Relaxed surfaces of V2InN (P63/mmc)

Miller indices refer to the conventional cell with roughly a = 3.0 Å, c = 13.3 Å. A slab's termination, or an adsorbate's site, needn't be the most stable one. Unless it was free, the lattice is the bulk crystal's, which may come from another functional.

A (10-10) slab (8 In, 8 N and 16 V atoms), relaxed in PBEsol with the first 16 atoms held:
32
Lattice="2.9907 0 0 0 13.1993 0 0 0 25.7834" pbc="T T F"
V 1.495 0.996 10.733
V 1.495 5.603 10.733
In 1.495 9.899 10.733
N 0 0 11.597
N 0 6.6 11.597
In 1.495 3.3 12.46
V 1.495 7.596 12.46
V 1.495 12.203 12.46
V 0 0.996 13.323
V 0 5.603 13.323
In 0 9.899 13.323
N 1.495 0 14.187
N 1.495 6.6 14.187
In 0 3.3 15.05
V 0 7.596 15.05
V 0 12.203 15.05
In 1.495 3.3 7.193
V 0 1.026 8.407
V 0 5.574 8.407
N 1.495 6.678 8.947
N 1.495 13.121 8.947
In 0 3.3 9.881
V 0 7.558 9.92
V 0 12.241 9.92
V 1.495 0.958 15.864
V 1.495 5.642 15.864
In 1.495 9.899 15.903
N 0 0.079 16.837
N 0 6.521 16.837
V 1.495 7.625 17.376
V 1.495 12.174 17.376
In 0 9.899 18.59

A (10-11) slab (10 In, 10 N and 20 V atoms), relaxed in PBEsol with the first 16 atoms held:
40
Lattice="2.9907 0 0 1.4953 13.451 0 0 0 28.095" pbc="T T F"
V 1.495 6.29 11.9
N 2.991 11.955 12.131
V 2.991 4.168 12.363
V 1.495 10.811 12.787
In 2.991 8.384 13.19
N 1.495 4.98 13.402
In 2.991 1.576 13.614
V 2.991 12.6 14.018
V 2.991 5.792 14.441
N 1.495 11.456 14.673
V 1.495 3.67 14.905
V 2.991 10.312 15.328
In 1.495 7.886 15.732
N 2.991 4.481 15.944
In 1.495 1.077 16.155
V 1.495 12.101 16.559
V 2.991 5.038 7.665
In 2.991 2.329 8.112
N 1.495 6.02 8.27
V 1.495 0.098 9.202
V 2.991 6.706 9.412
N 1.495 12.392 9.531
V 1.495 4.623 9.819
In 1.495 8.944 10.301
V 2.991 11.351 10.306
N 2.991 5.454 10.876
In 1.495 2.128 10.978
V 1.495 13.122 11.493
V 1.495 5.302 16.965
N 2.991 10.966 17.202
V 2.991 3.2 17.471
V 1.495 9.806 17.842
In 2.991 7.388 18.256
N 1.495 3.943 18.528
In 2.991 0.585 18.943
V 2.991 11.566 19.047
V 2.991 4.897 19.282
N 1.495 10.505 19.81
V 2.991 9.323 20.127
In 1.495 6.881 20.908

A (10-12) slab (10 In, 10 N and 20 V atoms), relaxed in PBEsol:
40
Lattice="2.9907 0 0 0 14.1793 0 0 0 26.5393" pbc="T T F"
In 0 1.583 7.593
V 0 4.322 7.645
V 1.495 13.364 8.308
N 1.495 5.181 8.405
N 0 12.164 8.428
In 0 8.589 8.519
V 1.495 10.999 9.006
V 0 5.738 9.593
V 1.495 3.584 9.72
In 1.495 0.904 10.389
V 0 12.557 10.479
N 0 4.239 10.88
N 1.495 11.296 10.915
In 1.495 7.651 11.095
V 0 10.04 11.351
V 0 2.675 12.112
V 1.495 4.857 12.054
V 1.495 11.654 12.858
In 0 14.091 12.892
N 1.495 3.305 13.27
N 0 10.395 13.27
In 0 6.698 13.647
V 1.495 9.136 13.681
V 0 3.934 14.428
V 1.495 1.753 14.485
V 0 10.749 15.189
In 1.495 13.138 15.444
N 1.495 9.493 15.624
N 0 2.371 15.659
In 1.495 5.705 16.15
V 0 8.232 16.06
V 1.495 3.025 16.82
V 0 0.872 16.946
V 1.495 9.791 17.534
In 0 12.2 18.021
N 1.495 1.428 18.134
N 0 8.625 18.112
V 1.495 7.425 18.232
V 0 2.288 18.895
In 0 5.027 18.946

A (20-21) slab (16 In, 16 N and 32 V atoms), relaxed in PBEsol with the first 28 atoms held:
64
Lattice="2.9907 0 0 1.4953 26.5253 0 0 0 26.5789" pbc="T T F"
V 1.495 18.291 11.146
In 1.495 2.694 11.351
N 2.991 12.63 11.459
In 1.495 22.567 11.566
V 1.495 6.97 11.771
V 2.991 0.317 11.985
N 2.991 19.199 12.103
V 1.495 11.554 12.22
V 2.991 4.902 12.435
In 1.495 15.83 12.64
N 2.991 25.767 12.747
In 2.991 9.178 12.855
V 1.495 20.106 13.059
V 2.991 13.453 13.274
N 1.495 5.809 13.392
V 1.495 24.691 13.509
V 2.991 18.038 13.724
In 2.991 2.441 13.929
N 1.495 12.378 14.036
In 2.991 22.314 14.144
V 2.991 6.717 14.348
V 1.495 0.064 14.563
N 1.495 18.946 14.681
V 2.991 11.302 14.798
V 1.495 4.649 15.013
In 2.991 15.577 15.218
N 1.495 25.514 15.325
In 1.495 8.925 15.432
In 1.495 16.38 7.391
V 2.991 5.292 7.694
N 1.495 6.328 8.198
V 2.991 14.013 8.378
In 2.991 2.651 8.46
N 1.495 12.873 8.811
V 2.991 18.503 8.828
V 2.991 7.13 9.26
N 1.495 19.544 9.478
V 1.495 0.514 9.696
V 2.991 11.891 9.675
V 1.495 5.08 9.877
In 1.495 9.471 9.908
In 2.991 16.1 10.076
N 1.495 25.904 10.122
V 2.991 20.321 10.534
V 1.495 13.731 10.72
N 2.991 6.032 10.832
V 2.991 24.95 11.01
V 2.991 19.863 15.623
V 1.495 13.168 15.798
N 2.991 5.489 16.013
V 2.991 24.422 16.064
V 1.495 17.83 16.252
In 1.495 2.209 16.745
V 1.495 6.511 16.668
N 2.991 12.198 16.681
In 1.495 22.056 16.706
V 1.495 11.046 17.111
V 1.495 26.29 17.097
N 2.991 18.614 17.3
V 1.495 19.656 17.949
N 2.991 25.306 17.96
In 2.991 8.663 18.104
V 1.495 24.161 18.39
In 2.991 21.789 19.386

A (0001) slab (4 In, 4 N and 8 V atoms), relaxed in PBEsol:
16
Lattice="2.9907 0 0 0 5.18 0 0 0 27.7593" pbc="T T F"
In 1.495 1.332 7.293
V 0 1.687 9.589
V 1.495 4.22 9.601
N 0 5.121 10.519
N 1.495 2.52 10.612
V 1.495 0.779 11.565
V 0 3.403 11.586
In 0 1.665 13.871
In 1.495 4.255 13.888
V 1.495 0.813 16.174
V 0 3.369 16.194
N 0 5.11 17.147
N 1.495 2.531 17.24
V 0 1.63 18.158
V 1.495 4.277 18.17
In 0 3.922 20.466

A (20-23) slab (18 In, 18 N and 36 V atoms), relaxed in PBEsol with the first 27 atoms held:
72
Lattice="2.9907 0 0 1.4953 27.5183 0 0 0 26.9539" pbc="T T F"
N 2.991 25.324 11.495
V 1.495 5.581 11.984
In 2.991 14.853 12.013
V 1.495 24.125 12.042
N 1.495 18.262 12.116
V 2.991 3.425 12.249
V 1.495 12.399 12.191
In 2.991 21.671 12.22
N 2.991 11.2 12.738
V 2.991 18.974 13.226
In 2.991 0.728 13.255
V 1.495 10 13.285
N 1.495 4.137 13.359
V 2.991 25.793 13.433
In 2.991 7.546 13.462
V 1.495 16.819 13.492
N 1.495 24.593 13.98
V 2.991 4.849 14.468
In 1.495 14.121 14.498
V 2.991 23.393 14.527
N 2.991 17.531 14.601
V 1.495 2.694 14.734
V 2.991 11.668 14.675
In 1.495 20.94 14.705
N 1.495 10.468 15.222
V 1.495 18.243 15.711
In 2.991 27.515 15.74
V 2.991 4.7 7.659
In 2.991 1.957 7.844
N 1.495 5.632 8.342
V 2.991 27.146 8.736
V 1.495 18.12 8.905
N 1.495 25.958 8.952
In 1.495 15.388 9.15
V 2.991 6.215 9.541
In 1.495 22.39 9.497
N 2.991 19.024 9.61
V 2.991 24.847 9.627
V 1.495 4.103 9.757
V 2.991 13.054 9.97
N 1.495 11.867 10.175
In 1.495 8.361 10.645
In 1.495 1.512 10.679
V 1.495 19.674 10.747
N 2.991 4.839 10.887
V 2.991 10.759 10.862
V 2.991 17.506 11.025
V 1.495 26.536 10.965
N 2.991 3.406 15.837
V 2.991 9.258 15.751
V 1.495 25.116 15.866
In 1.495 6.754 16.037
V 2.991 16.121 16.012
N 2.991 23.916 16.432
V 1.495 4.141 16.943
V 1.495 22.689 16.961
V 1.495 10.946 17.09
N 1.495 16.753 17.144
V 2.991 1.986 17.215
In 2.991 13.403 17.215
In 2.991 20.227 17.169
N 2.991 9.831 17.765
V 1.495 8.641 17.979
V 2.991 17.642 17.971
V 2.991 24.332 18.318
N 1.495 2.635 18.359
In 1.495 26.79 18.469
In 2.991 6.298 18.878
N 1.495 23.205 18.981
V 2.991 3.554 19.053
V 2.991 22 19.194
In 1.495 19.492 19.761

A (10-13) slab (20 In, 20 N and 40 V atoms), relaxed in PBEsol:
80
Lattice="5.9814 0 0 1.4953 15.3165 0 0 0 25.72" pbc="T T F"
N 5.982 5.535 7.571
In 1.496 9.002 7.882
In 4.485 8.999 7.879
In 2.989 1.008 8.221
In 5.98 1.029 8.195
N 1.497 12.587 8.344
N 4.484 12.592 8.345
V 5.978 3.857 8.409
V 2.989 13.797 8.432
V 5.983 13.795 8.436
V 2.996 3.825 8.46
V 1.478 5.971 8.564
V 4.501 5.97 8.564
V 2.991 11.346 8.737
V 5.98 11.348 8.736
N 1.49 4.304 9.557
N 4.494 4.305 9.566
In 2.991 7.691 10.283
In 5.981 7.685 10.291
V 1.493 12.643 10.436
V 4.488 12.643 10.435
V 1.499 2.579 10.495
V 4.482 2.579 10.499
N 2.99 11.326 10.667
N 5.982 11.321 10.668
V 2.99 4.793 10.789
V 5.984 4.777 10.793
In 2.987 15.144 10.776
In 5.984 15.145 10.776
V 1.499 10.012 10.901
V 4.482 10.013 10.901
N 2.991 3.046 11.739
N 5.981 3.029 11.747
In 1.495 6.362 12.645
In 4.487 6.359 12.646
V 2.991 11.368 12.642
V 5.981 11.367 12.644
V 2.99 1.322 12.725
V 5.981 1.321 12.735
N 1.495 10.061 12.86
N 4.486 10.061 12.86
V 1.496 3.484 12.985
V 4.487 3.484 12.995
V 2.991 8.755 13.076
V 5.982 8.754 13.078
In 1.495 13.76 13.075
In 4.485 13.763 13.074
N 1.495 1.776 13.973
N 4.485 1.759 13.981
V 1.491 10.109 14.819
V 4.49 10.109 14.819
V 1.493 0.028 14.927
V 4.487 0.012 14.931
In 2.988 4.977 14.944
In 5.985 4.978 14.944
N 2.991 8.801 15.052
N 5.982 8.796 15.053
V 2.995 2.226 15.221
V 5.977 2.226 15.225
V 1.497 7.479 15.284
V 4.484 7.479 15.285
In 2.991 12.436 15.429
In 5.981 12.431 15.437
N 2.983 0.5 16.154
N 5.986 0.501 16.163
V 2.992 8.774 16.984
V 5.981 8.776 16.983
V 1.512 14.151 17.156
V 4.471 14.152 17.156
V 1.498 0.948 17.311
V 4.481 0.98 17.26
V 2.989 6.327 17.284
V 5.984 6.325 17.288
N 1.494 7.534 17.375
N 4.488 7.529 17.375
In 1.496 3.776 17.525
In 4.487 3.797 17.499
In 1.494 11.12 17.838
In 4.487 11.123 17.841
N 2.99 14.587 18.149
